Relaxed structures from a DFT study of pyrrole adsorbed on TiN(111), with a full layer of NH in the places of the next N

They can include metastable forms and reference structures, such as a clean host or a free molecule. Learned potentials proposed many of the starting structures, and made any amorphous part.

A slab (C4H17N49O12Ti48), relaxed in r2SCAN+rVV10 with the first 48 atoms held:
130
Lattice="10.3475 0 0 -5.1737 8.9612 0 0 0 31" pbc="T T F"
O 1.725 0 5
O 6.898 0 5
O -0.862 1.494 5
O 4.311 1.494 5
O 1.725 2.987 5
O 6.898 2.987 5
O -0.862 4.481 5
O 4.311 4.481 5
O -3.449 5.974 5
O 1.725 5.974 5
O -0.862 7.468 5
O 4.311 7.468 5
Ti 3.449 0 5.95
Ti 8.623 0 5.95
Ti 0.862 1.494 5.95
Ti 6.036 1.494 5.95
Ti -1.725 2.987 5.95
Ti 3.449 2.987 5.95
Ti 0.862 4.481 5.95
Ti 6.036 4.481 5.95
Ti -1.725 5.974 5.95
Ti 3.449 5.974 5.95
Ti -4.311 7.468 5.95
Ti 0.862 7.468 5.95
N 0 0 7.17
N 5.174 0 7.17
N 2.587 1.494 7.17
N 7.761 1.494 7.17
N 0 2.987 7.17
N 5.174 2.987 7.17
N -2.587 4.481 7.17
N 2.587 4.481 7.17
N 0 5.974 7.17
N 5.174 5.974 7.17
N -2.587 7.468 7.17
N 2.587 7.468 7.17
Ti 1.725 0 8.389
Ti 6.898 0 8.389
Ti -0.862 1.494 8.389
Ti 4.311 1.494 8.389
Ti 1.725 2.987 8.389
Ti 6.898 2.987 8.389
Ti -0.862 4.481 8.389
Ti 4.311 4.481 8.389
Ti -3.449 5.974 8.389
Ti 1.725 5.974 8.389
Ti -0.862 7.468 8.389
Ti 4.311 7.468 8.389
N 3.45 0 9.61
N 0.862 1.493 9.611
N 6.037 1.494 9.61
N -1.725 2.987 9.61
N 3.449 2.988 9.61
N 0.863 4.481 9.61
N 6.036 4.482 9.611
N -1.725 5.975 9.61
N 3.45 5.975 9.613
N -4.312 7.468 9.612
N 0.863 7.468 9.611
N 3.45 8.96 9.612
Ti 5.175 0.003 10.832
Ti 2.588 1.494 10.832
Ti 7.76 1.498 10.833
Ti 0 2.99 10.831
Ti 5.175 2.986 10.83
Ti -2.585 4.481 10.83
Ti 2.585 4.479 10.836
Ti 0 5.975 10.831
Ti 5.172 5.979 10.842
Ti -2.582 7.47 10.835
Ti 2.591 7.469 10.842
Ti 5.173 8.96 10.842
N 9.483 1.495 12.049
N 1.726 2.99 12.049
N 6.9 2.986 12.049
N 4.31 4.481 12.049
N -3.448 5.977 12.049
N -0.863 7.469 12.049
N 6.9 0.003 12.05
N 4.313 1.494 12.051
N -0.861 4.481 12.05
N 1.727 5.972 12.052
N 4.312 7.469 12.068
N -3.447 8.959 12.052
Ti 3.447 0.005 13.29
Ti 8.625 0.003 13.296
Ti 0.874 1.509 13.262
Ti 6.04 1.49 13.286
Ti -1.717 2.986 13.286
Ti 3.458 2.995 13.283
Ti 0.867 4.489 13.288
Ti 6.045 4.475 13.27
Ti -1.727 5.974 13.281
Ti 3.453 5.981 13.302
Ti -4.31 7.474 13.302
Ti 0.852 7.469 13.265
N 5.183 5.961 14.348
N 0.003 0.009 14.36
N 2.586 1.497 14.353
N 7.763 1.493 14.363
N 0.004 2.985 14.354
N 5.177 2.988 14.352
N -2.587 4.48 14.352
N 2.589 4.481 14.361
N 0 5.977 14.354
N -2.586 7.467 14.361
N 2.584 7.468 14.365
N 0.002 8.958 14.355
H 0.075 0.235 15.345
H 2.591 1.511 15.368
H 7.75 1.494 15.377
H -0.001 2.989 15.369
H 5.18 2.985 15.367
H 2.6 4.457 15.376
H 7.747 4.47 15.367
H 5.247 5.846 15.354
H -0.029 5.968 15.368
H -2.583 7.421 15.375
H 2.35 7.489 15.353
H -0.014 8.952 15.37
H 4.275 7.574 15.986
N 4.459 7.389 16.966
H -3.99 8.345 17.148
H 2.725 6.242 17.438
C 5.597 7.753 17.632
C 3.667 6.635 17.786
C 5.525 7.234 18.906
C 4.302 6.525 19.003
H -4.081 7.356 19.679
H 3.926 5.999 19.866

A slab (C4H17N49O12Ti48), relaxed in r2SCAN+rVV10 with the first 48 atoms held:
130
Lattice="10.3475 0 0 -5.1737 8.9612 0 0 0 31" pbc="T T F"
O 1.725 0 5
O 6.898 0 5
O -0.862 1.494 5
O 4.311 1.494 5
O 1.725 2.987 5
O 6.898 2.987 5
O -0.862 4.481 5
O 4.311 4.481 5
O -3.449 5.974 5
O 1.725 5.974 5
O -0.862 7.468 5
O 4.311 7.468 5
Ti 3.449 0 5.95
Ti 8.623 0 5.95
Ti 0.862 1.494 5.95
Ti 6.036 1.494 5.95
Ti -1.725 2.987 5.95
Ti 3.449 2.987 5.95
Ti 0.862 4.481 5.95
Ti 6.036 4.481 5.95
Ti -1.725 5.974 5.95
Ti 3.449 5.974 5.95
Ti -4.311 7.468 5.95
Ti 0.862 7.468 5.95
N 0 0 7.17
N 5.174 0 7.17
N 2.587 1.494 7.17
N 7.761 1.494 7.17
N 0 2.987 7.17
N 5.174 2.987 7.17
N -2.587 4.481 7.17
N 2.587 4.481 7.17
N 0 5.974 7.17
N 5.174 5.974 7.17
N -2.587 7.468 7.17
N 2.587 7.468 7.17
Ti 1.725 0 8.389
Ti 6.898 0 8.389
Ti -0.862 1.494 8.389
Ti 4.311 1.494 8.389
Ti 1.725 2.987 8.389
Ti 6.898 2.987 8.389
Ti -0.862 4.481 8.389
Ti 4.311 4.481 8.389
Ti -3.449 5.974 8.389
Ti 1.725 5.974 8.389
Ti -0.862 7.468 8.389
Ti 4.311 7.468 8.389
N 3.45 0 9.612
N 8.623 0 9.61
N 0.863 1.494 9.61
N 6.035 1.493 9.611
N -1.724 2.988 9.61
N 3.449 2.987 9.61
N 0.862 4.481 9.611
N 6.037 4.481 9.61
N -1.724 5.975 9.613
N 3.449 5.975 9.61
N -4.31 7.468 9.611
N 0.861 7.468 9.612
Ti 0 0.001 10.83
Ti 2.586 1.498 10.835
Ti 7.762 1.494 10.832
Ti 0 2.986 10.831
Ti 5.174 2.988 10.832
Ti 2.589 4.482 10.831
Ti 7.76 4.477 10.836
Ti -0.001 5.978 10.842
Ti 5.172 5.974 10.83
Ti -2.582 7.468 10.843
Ti 2.591 7.469 10.833
Ti -0.001 8.959 10.843
N 1.726 0.002 12.05
N 1.726 2.986 12.049
N 6.9 2.989 12.05
N -3.448 5.972 12.049
N 1.727 5.976 12.049
N 4.309 7.468 12.049
N 1.727 8.96 12.05
N -0.863 1.494 12.051
N 4.309 1.494 12.053
N -0.865 4.481 12.052
N 4.311 4.481 12.051
N -0.862 7.468 12.068
Ti 3.453 0.002 13.302
Ti 8.618 0.005 13.286
Ti 0.864 1.49 13.283
Ti 6.043 1.51 13.266
Ti -1.72 2.994 13.29
Ti 3.454 2.987 13.288
Ti 0.869 4.471 13.263
Ti 6.038 4.491 13.282
Ti -1.72 5.979 13.303
Ti 3.444 5.975 13.287
Ti 0.864 7.472 13.294
Ti 6.027 7.471 13.269
N -2.602 7.468 14.35
N 5.177 0.005 14.364
N 2.586 1.493 14.362
N 7.757 1.495 14.355
N 0.003 2.988 14.354
N 5.176 2.988 14.354
N -2.588 4.482 14.361
N 2.583 4.481 14.355
N 0.004 5.97 14.36
N 5.173 5.976 14.352
N 2.585 7.468 14.362
N 5.173 8.96 14.353
H 0.165 5.78 15.344
H 5.317 0.172 15.354
H 2.558 1.48 15.377
H 7.762 1.492 15.37
H 0.013 2.96 15.368
H 5.182 2.999 15.368
H 2.586 4.463 15.369
H 7.725 4.484 15.376
H 5.168 5.976 15.367
H -2.741 7.459 15.354
H 2.591 7.459 15.377
H 5.168 8.941 15.367
H -0.772 7.437 15.974
N -0.989 7.401 16.965
H -1.084 5.285 17.217
H 4.066 0.528 17.38
C -1.2 6.253 17.677
C -1.214 8.487 17.764
C -1.554 6.611 18.96
C -1.563 8.027 19.015
H -1.778 5.931 19.765
H -1.794 8.64 19.87

A slab (C4H17N49O12Ti48), relaxed in r2SCAN+rVV10 with the first 48 atoms held:
130
Lattice="10.3475 0 0 -5.1737 8.9612 0 0 0 31" pbc="T T F"
O 1.725 0 5
O 6.898 0 5
O -0.862 1.494 5
O 4.311 1.494 5
O 1.725 2.987 5
O 6.898 2.987 5
O -0.862 4.481 5
O 4.311 4.481 5
O -3.449 5.974 5
O 1.725 5.974 5
O -0.862 7.468 5
O 4.311 7.468 5
Ti 3.449 0 5.95
Ti 8.623 0 5.95
Ti 0.862 1.494 5.95
Ti 6.036 1.494 5.95
Ti -1.725 2.987 5.95
Ti 3.449 2.987 5.95
Ti 0.862 4.481 5.95
Ti 6.036 4.481 5.95
Ti -1.725 5.974 5.95
Ti 3.449 5.974 5.95
Ti -4.311 7.468 5.95
Ti 0.862 7.468 5.95
N 0 0 7.17
N 5.174 0 7.17
N 2.587 1.494 7.17
N 7.761 1.494 7.17
N 0 2.987 7.17
N 5.174 2.987 7.17
N -2.587 4.481 7.17
N 2.587 4.481 7.17
N 0 5.974 7.17
N 5.174 5.974 7.17
N -2.587 7.468 7.17
N 2.587 7.468 7.17
Ti 1.725 0 8.389
Ti 6.898 0 8.389
Ti -0.862 1.494 8.389
Ti 4.311 1.494 8.389
Ti 1.725 2.987 8.389
Ti 6.898 2.987 8.389
Ti -0.862 4.481 8.389
Ti 4.311 4.481 8.389
Ti -3.449 5.974 8.389
Ti 1.725 5.974 8.389
Ti -0.862 7.468 8.389
Ti 4.311 7.468 8.389
N 3.449 0 9.611
N 8.624 0 9.611
N 0.862 1.493 9.611
N 6.037 1.494 9.609
N -1.725 2.988 9.61
N 3.449 2.987 9.609
N 0.862 4.481 9.61
N 6.036 4.482 9.611
N -1.725 5.975 9.611
N 3.45 5.975 9.611
N -4.311 7.468 9.612
N 0.863 7.468 9.61
Ti 0.002 0 10.84
Ti 5.179 0 10.832
Ti 2.587 1.494 10.837
Ti 7.762 1.496 10.832
Ti -0.003 2.99 10.834
Ti 5.172 2.985 10.83
Ti -2.585 4.482 10.837
Ti 2.586 4.478 10.831
Ti 0.002 5.976 10.832
Ti 5.176 5.978 10.84
Ti -2.588 7.469 10.839
Ti 2.587 7.469 10.836
N 4.313 1.496 12.048
N 6.9 2.986 12.049
N 4.31 4.479 12.046
N 1.724 5.974 12.049
N -0.859 7.467 12.048
N 6.899 0 12.052
N -0.863 1.495 12.05
N 1.725 2.988 12.05
N -0.862 4.48 12.052
N -3.45 5.979 12.058
N 4.317 7.469 12.058
N -3.451 8.959 12.057
Ti 3.452 0.013 13.269
Ti 0.872 1.499 13.277
Ti 6.038 1.497 13.282
Ti -1.719 2.983 13.291
Ti 3.455 2.997 13.288
Ti 0.864 4.482 13.281
Ti 6.041 4.482 13.276
Ti -1.725 5.969 13.283
Ti 3.448 5.979 13.278
Ti -4.307 7.471 13.318
Ti 0.856 7.471 13.289
Ti 3.447 8.959 13.281
N 5.167 5.963 14.348
N 0.001 0.001 14.372
N 5.169 0 14.356
N 2.591 1.498 14.351
N 7.763 1.491 14.358
N 0.002 2.983 14.357
N 5.176 2.989 14.354
N 2.588 4.483 14.355
N 7.761 4.475 14.352
N -0.004 5.976 14.359
N -2.581 7.47 14.366
N 2.583 7.466 14.353
H 5.174 0.009 15.37
H -0.1 0.176 15.367
H 2.591 1.49 15.366
H 7.736 1.492 15.373
H 0.003 2.991 15.372
H 5.177 2.992 15.369
H 2.59 4.481 15.37
H 7.715 4.461 15.366
H 5.114 5.862 15.356
H 0.019 5.951 15.373
H 2.584 7.434 15.367
H -2.342 7.507 15.35
H -4.178 7.558 16.127
N 6.074 7.188 17.066
H -2.451 6.085 17.177
H 4.146 7.955 17.559
C -3.386 6.33 17.655
C 4.967 7.322 17.857
C 6.421 5.923 18.855
C 5.156 6.552 18.982
H 6.885 5.255 19.562
H 4.467 6.457 19.805

A slab (C4H17N49O12Ti48), relaxed in r2SCAN+rVV10 with the first 48 atoms held:
130
Lattice="10.3475 0 0 -5.1737 8.9612 0 0 0 31" pbc="T T F"
O 1.725 0 5
O 6.898 0 5
O -0.862 1.494 5
O 4.311 1.494 5
O 1.725 2.987 5
O 6.898 2.987 5
O -0.862 4.481 5
O 4.311 4.481 5
O -3.449 5.974 5
O 1.725 5.974 5
O -0.862 7.468 5
O 4.311 7.468 5
Ti 3.449 0 5.95
Ti 8.623 0 5.95
Ti 0.862 1.494 5.95
Ti 6.036 1.494 5.95
Ti -1.725 2.987 5.95
Ti 3.449 2.987 5.95
Ti 0.862 4.481 5.95
Ti 6.036 4.481 5.95
Ti -1.725 5.974 5.95
Ti 3.449 5.974 5.95
Ti -4.311 7.468 5.95
Ti 0.862 7.468 5.95
N 0 0 7.17
N 5.174 0 7.17
N 2.587 1.494 7.17
N 7.761 1.494 7.17
N 0 2.987 7.17
N 5.174 2.987 7.17
N -2.587 4.481 7.17
N 2.587 4.481 7.17
N 0 5.974 7.17
N 5.174 5.974 7.17
N -2.587 7.468 7.17
N 2.587 7.468 7.17
Ti 1.725 0 8.389
Ti 6.898 0 8.389
Ti -0.862 1.494 8.389
Ti 4.311 1.494 8.389
Ti 1.725 2.987 8.389
Ti 6.898 2.987 8.389
Ti -0.862 4.481 8.389
Ti 4.311 4.481 8.389
Ti -3.449 5.974 8.389
Ti 1.725 5.974 8.389
Ti -0.862 7.468 8.389
Ti 4.311 7.468 8.389
N 3.449 0 9.612
N 8.624 0.001 9.61
N 0.863 1.493 9.611
N 6.036 1.494 9.612
N -1.724 2.987 9.61
N 3.45 2.986 9.611
N 0.863 4.48 9.609
N 6.035 4.481 9.61
N -1.726 5.975 9.61
N 3.449 5.974 9.61
N -4.311 7.468 9.612
N 0.862 7.469 9.61
Ti 0 0.002 10.838
Ti 5.173 0.002 10.838
Ti 2.588 1.493 10.84
Ti 7.763 1.495 10.835
Ti 0.002 2.988 10.831
Ti 5.174 2.988 10.838
Ti 2.587 4.481 10.831
Ti 7.758 4.48 10.833
Ti -0.001 5.975 10.831
Ti 5.172 5.973 10.834
Ti -2.586 7.469 10.839
Ti 2.591 7.47 10.832
N 6.901 0.001 12.05
N -0.862 4.48 12.045
N 1.726 5.974 12.044
N 1.727 0.001 12.057
N -0.862 1.493 12.053
N 4.31 1.493 12.057
N 1.725 2.987 12.05
N 6.899 2.989 12.052
N 4.312 4.481 12.052
N -3.449 5.973 12.05
N -0.863 7.47 12.054
N 4.31 7.469 12.052
Ti 3.451 0.006 13.305
Ti 8.618 -0.001 13.293
Ti 0.86 1.497 13.287
Ti 6.039 1.502 13.281
Ti -1.72 2.99 13.28
Ti 3.453 2.995 13.287
Ti 0.867 4.482 13.274
Ti 6.044 4.488 13.289
Ti -1.714 5.978 13.282
Ti 3.452 5.976 13.28
Ti -4.313 7.473 13.279
Ti 0.862 7.465 13.275
N 0.006 5.972 14.341
N 5.177 0.002 14.352
N 10.346 0 14.357
N 2.585 1.498 14.363
N 7.759 1.494 14.357
N 0.001 2.991 14.355
N 5.177 2.99 14.357
N -2.582 4.484 14.356
N 2.586 4.484 14.355
N 5.177 5.976 14.356
N -2.588 7.466 14.358
N 2.584 7.465 14.354
H 2.555 1.529 15.377
H 7.773 1.506 15.372
H -0.002 3.026 15.369
H 5.171 2.988 15.371
H -2.55 4.47 15.37
H 2.535 4.504 15.369
H 0.03 5.91 15.354
H 5.146 5.966 15.37
H -2.641 7.376 15.367
H 2.529 7.399 15.365
H 0.096 8.935 15.36
H 5.158 8.95 15.371
H -1.191 8.101 17.101
N -0.615 7.338 17.413
H 1.284 8.315 17.416
H -2.101 5.812 17.534
C 0.747 7.389 17.542
C -1.055 6.057 17.607
C 1.185 6.119 17.841
C 0.044 5.275 17.882
H 2.209 5.833 18.021
H 0.025 4.219 18.096

A slab (C4H17N49O12Ti48), relaxed in rev-vdW-DF2 with the first 48 atoms held:
130
Lattice="10.362 0 0 -5.181 8.9737 0 0 0 31.0434" pbc="T T F"
O 1.727 0 5.007
O 6.908 0 5.007
O -0.863 1.496 5.007
O 4.317 1.496 5.007
O 1.727 2.991 5.007
O 6.908 2.991 5.007
O -0.863 4.487 5.007
O 4.317 4.487 5.007
O -3.454 5.982 5.007
O 1.727 5.982 5.007
O -0.863 7.479 5.007
O 4.317 7.479 5.007
Ti 3.454 0 5.958
Ti 8.635 0 5.958
Ti 0.863 1.496 5.958
Ti 6.045 1.496 5.958
Ti -1.727 2.991 5.958
Ti 3.454 2.991 5.958
Ti 0.863 4.487 5.958
Ti 6.045 4.487 5.958
Ti -1.727 5.982 5.958
Ti 3.454 5.982 5.958
Ti -4.317 7.479 5.958
Ti 0.863 7.479 5.958
N 0 0 7.18
N 5.181 0 7.18
N 2.591 1.496 7.18
N 7.772 1.496 7.18
N 0 2.991 7.18
N 5.181 2.991 7.18
N -2.591 4.487 7.18
N 2.591 4.487 7.18
N 0 5.982 7.18
N 5.181 5.982 7.18
N -2.591 7.479 7.18
N 2.591 7.479 7.18
Ti 1.727 0 8.401
Ti 6.908 0 8.401
Ti -0.863 1.496 8.401
Ti 4.317 1.496 8.401
Ti 1.727 2.991 8.401
Ti 6.908 2.991 8.401
Ti -0.863 4.487 8.401
Ti 4.317 4.487 8.401
Ti -3.454 5.982 8.401
Ti 1.727 5.982 8.401
Ti -0.863 7.479 8.401
Ti 4.317 7.479 8.401
N 3.455 0 9.625
N 8.635 0 9.623
N 0.865 1.496 9.623
N 6.044 1.495 9.624
N -1.727 2.992 9.623
N 3.454 2.991 9.623
N 0.863 4.488 9.624
N 6.045 4.488 9.623
N -1.726 5.983 9.626
N 3.454 5.983 9.623
N -4.316 7.479 9.624
N 0.862 7.479 9.625
Ti 0 0.002 10.846
Ti 7.774 1.497 10.848
Ti 0 2.991 10.847
Ti 5.181 2.993 10.848
Ti 2.593 4.489 10.846
Ti 5.18 5.983 10.845
Ti 2.595 7.48 10.849
Ti 2.59 1.501 10.851
Ti 7.771 4.484 10.851
Ti 0 5.987 10.858
Ti -2.586 7.479 10.858
Ti 0 8.973 10.859
N 1.728 0.002 12.065
N -0.864 1.496 12.067
N 4.315 1.496 12.068
N 1.728 2.99 12.065
N 6.909 2.993 12.066
N -0.866 4.487 12.067
N 4.317 4.487 12.067
N -3.452 5.981 12.065
N 1.729 5.985 12.065
N -0.863 7.478 12.084
N 4.315 7.479 12.065
N 1.729 8.972 12.066
Ti 3.457 0.001 13.317
Ti 8.629 0.005 13.3
Ti 0.865 1.49 13.297
Ti 6.051 1.512 13.281
Ti -1.722 2.998 13.304
Ti 3.459 2.99 13.302
Ti 0.871 4.476 13.277
Ti 6.046 4.497 13.297
Ti -1.723 5.987 13.319
Ti 3.448 5.982 13.301
Ti 0.864 7.482 13.313
Ti 6.034 7.481 13.284
N 5.184 0.005 14.389
N 2.59 1.494 14.387
N 7.768 1.498 14.381
N 0.003 2.992 14.379
N 5.183 2.992 14.38
N -2.591 4.489 14.387
N 2.586 4.486 14.38
N 0.004 5.978 14.387
N 5.18 5.985 14.378
N -2.607 7.478 14.373
N 2.588 7.478 14.389
N 5.18 8.972 14.378
H 5.317 0.172 15.39
H 2.561 1.485 15.411
H 7.773 1.497 15.405
H 0.015 2.962 15.403
H 5.191 3.006 15.403
H 2.592 4.469 15.404
H 7.738 4.49 15.411
H 0.163 5.781 15.378
H 5.176 5.985 15.402
H -2.744 7.472 15.388
H 2.6 7.471 15.413
H 5.176 8.956 15.402
H -0.781 7.428 16.051
N -1.035 7.397 17.041
H -1.125 5.269 17.306
H 4.002 0.526 17.442
C -1.264 6.247 17.757
C -1.293 8.491 17.829
C -1.665 6.613 19.03
C -1.684 8.034 19.075
H -1.915 5.933 19.837
H -1.95 8.655 19.925

A slab (C4H17N49O12Ti48), relaxed in vdW-DF2 with the first 48 atoms held:
130
Lattice="10.6041 0 0 -5.3021 9.1834 0 0 0 31.7688" pbc="T T F"
O 1.768 0 5.124
O 7.069 0 5.124
O -0.883 1.531 5.124
O 4.418 1.531 5.124
O 1.768 3.061 5.124
O 7.069 3.061 5.124
O -0.883 4.592 5.124
O 4.418 4.592 5.124
O -3.535 6.122 5.124
O 1.768 6.122 5.124
O -0.883 7.653 5.124
O 4.418 7.653 5.124
Ti 3.534 0 6.098
Ti 8.837 0 6.098
Ti 0.883 1.531 6.098
Ti 6.186 1.531 6.098
Ti -1.768 3.061 6.098
Ti 3.534 3.061 6.098
Ti 0.883 4.592 6.098
Ti 6.186 4.592 6.098
Ti -1.768 6.122 6.098
Ti 3.534 6.122 6.098
Ti -4.418 7.653 6.098
Ti 0.883 7.653 6.098
N 0 0 7.348
N 5.302 0 7.348
N 2.651 1.531 7.348
N 7.953 1.531 7.348
N 0 3.061 7.348
N 5.302 3.061 7.348
N -2.651 4.592 7.348
N 2.651 4.592 7.348
N 0 6.122 7.348
N 5.302 6.122 7.348
N -2.651 7.653 7.348
N 2.651 7.653 7.348
Ti 1.768 0 8.597
Ti 7.069 0 8.597
Ti -0.883 1.531 8.597
Ti 4.418 1.531 8.597
Ti 1.768 3.061 8.597
Ti 7.069 3.061 8.597
Ti -0.883 4.592 8.597
Ti 4.418 4.592 8.597
Ti -3.535 6.122 8.597
Ti 1.768 6.122 8.597
Ti -0.883 7.653 8.597
Ti 4.418 7.653 8.597
N 3.536 0 9.849
N 8.836 0 9.847
N 0.885 1.531 9.847
N 6.185 1.53 9.848
N -1.767 3.062 9.846
N 3.535 3.062 9.846
N 0.884 4.593 9.848
N 6.187 4.593 9.847
N -1.766 6.123 9.849
N 3.534 6.123 9.847
N -4.417 7.653 9.847
N 0.883 7.653 9.849
Ti 0.001 0.002 11.098
Ti 2.651 1.538 11.103
Ti 7.956 1.533 11.1
Ti -0.001 3.061 11.099
Ti 5.301 3.064 11.099
Ti 2.654 4.593 11.1
Ti 7.953 4.588 11.104
Ti 0.001 6.127 11.11
Ti 5.302 6.124 11.098
Ti -2.647 7.654 11.108
Ti 2.653 7.654 11.104
Ti 0.001 9.182 11.11
N 1.767 0.002 12.342
N -0.884 1.531 12.345
N 4.416 1.532 12.345
N 1.768 3.061 12.344
N 7.071 3.063 12.344
N -0.886 4.591 12.346
N 4.418 4.592 12.346
N -3.535 6.121 12.343
N 1.769 6.125 12.347
N 4.417 7.653 12.343
N 1.769 9.181 12.346
N -0.881 7.653 12.36
Ti 3.537 0.001 13.622
Ti 8.832 0.006 13.615
Ti 0.885 1.527 13.612
Ti 6.194 1.546 13.593
Ti -1.762 3.069 13.621
Ti 3.54 3.059 13.622
Ti 0.891 4.583 13.593
Ti 6.187 4.602 13.612
Ti -1.766 6.129 13.627
Ti 3.53 6.122 13.616
Ti 0.882 7.655 13.637
Ti 6.176 7.656 13.603
N 5.305 0.007 14.699
N 2.651 1.528 14.699
N 7.951 1.533 14.693
N 0.002 3.062 14.693
N 5.304 3.061 14.693
N -2.651 4.594 14.699
N 2.649 4.59 14.694
N 0.001 6.117 14.704
N 5.301 6.124 14.692
N -2.668 7.654 14.681
N 2.65 7.653 14.703
N 5.301 9.182 14.692
H 5.385 0.159 15.703
H 2.627 1.508 15.718
H 7.952 1.531 15.713
H 0.012 3.042 15.712
H 5.315 3.072 15.712
H 2.647 4.581 15.713
H 7.927 4.594 15.719
H 0.082 5.952 15.707
H 5.306 6.129 15.711
H 2.676 7.649 15.722
H -2.746 7.656 15.695
H 5.307 9.171 15.711
H -0.686 7.646 16.673
N -1.191 7.716 17.547
H 4.074 0.669 17.773
H -1.607 5.637 17.89
C -1.772 6.651 18.214
C -1.569 8.903 18.152
C -2.382 8.588 19.227
C -2.511 7.165 19.266
H 2.477 0.111 19.909
H -3.071 6.589 19.984
